Relaxed crystal structures

Ni6BeSi2 (P-62m), relaxed in PBE:
{"group": "P-62m", "cell": {"a": 6.405, "c": 2.666}, "sites": [["Ni", "3f", 0.3781, 0, 0], ["Be", "1a", 0, 0, 0], ["Si", "2d", "1/3", "2/3", 0.5], ["Ni", "3g", 0.7259, 0, 0.5]]}

Zr6CoSb2 (P-62m), relaxed in PBE:
{"group": "P-62m", "cell": {"a": 7.823, "c": 3.619}, "sites": [["Zr", "3f", 0.402, 0, 0], ["Co", "1a", 0, 0, 0], ["Sb", "2d", "1/3", "2/3", 0.5], ["Zr", "3g", 0.7597, 0, 0.5]]}

Ni6SiAs2 (P-62m), relaxed in PBE:
{"group": "P-62m", "cell": {"a": 6.126, "c": 3.37}, "sites": [["Ni", "3f", 0.388, 0, 0], ["Si", "1a", 0, 0, 0], ["As", "2d", "1/3", "2/3", 0.5], ["Ni", "3g", 0.7452, 0, 0.5]]}

CoNiSi (P-62m), relaxed in PBE:
{"group": "P-62m", "cell": {"a": 5.988, "c": 3.276}, "sites": [["Ni", "3f", 0.3972, 0, 0], ["Si", "1a", 0, 0, 0], ["Si", "2d", "1/3", "2/3", 0.5], ["Co", "3g", 0.7399, 0, 0.5]]}
